Relaxed structures: Fm-3m CdF2(111) on R-3m YOF(0001)

1 cell of CdF2(111) on 1 of YOF(0001), with [01-1] along [1-210]; the film is strained by −0.4% and −0.4% in the plane and +0.8% along its normal. The learned potential PET-MAD placed the film on the substrate, for up to three pairs of terminations. DFT then relaxed up to 6 Å on each side of the interface, with the rest of the substrate held and the rest of the film rigid, and the same atoms of each slab alone.

The interface (6 Cd, 18 F, 6 O and 6 Y atoms), relaxed in r2SCAN+rVV10:
36
Lattice="3.786 0 0 -1.893 3.2788 0 0 0 50.4" pbc="T T F"
F 1.896 1.097 7.123
Y 0 2.186 8.185
O 0.002 0 8.756
O 0.001 2.186 10.441
Y 3.785 0.001 11.004
F 1.893 1.093 12.063
F 0 0 13.419
Y 1.893 1.093 14.466
O 0 2.186 15.021
O 1.893 1.093 16.738
Y 0 2.186 17.294
F 0 0 18.34
F 0 2.186 19.704
Y 0 0 20.751
O 1.893 1.093 21.308
O 0 0 23.02
Y 1.893 1.093 23.578
F 0 2.186 24.592
F 1.892 1.093 26.047
Cd 0 2.186 26.878
F 3.785 0 27.653
F -0.001 2.186 29.206
Cd 1.892 3.278 29.985
F 1.892 1.093 30.766
F 1.892 3.278 32.311
Cd 1.892 1.093 33.098
F -0.001 2.185 33.883
F 1.892 1.093 35.441
Cd -0.001 2.185 36.227
F 1.892 3.278 37.013
F 0 2.185 38.553
Cd 3.786 0 39.345
F 1.892 1.094 40.113
F -0.001 0.002 41.659
Cd 1.893 1.096 42.463
F -0.003 2.188 43.254

The strained slab of Fm-3m CdF2(111) alone (6 Cd and 12 F atoms), relaxed in r2SCAN+rVV10:
18
Lattice="3.786 0 0 -1.893 3.2788 0 0 0 30.24" pbc="T T F"
F 1.889 1.094 6.54
Cd -0.004 2.187 7.329
F 3.781 0.001 8.109
F -0.003 2.185 9.661
Cd 1.89 3.278 10.442
F 1.89 1.092 11.221
F 1.89 3.277 12.767
Cd 1.89 1.092 13.554
F -0.003 2.185 14.339
F 1.89 1.092 15.897
Cd -0.003 2.185 16.683
F 1.89 3.277 17.469
F -0.003 2.184 19.009
Cd 1.89 3.278 19.801
F 1.89 1.093 20.57
F 3.783 0.001 22.115
Cd 1.89 1.095 22.919
F -0.005 2.187 23.71
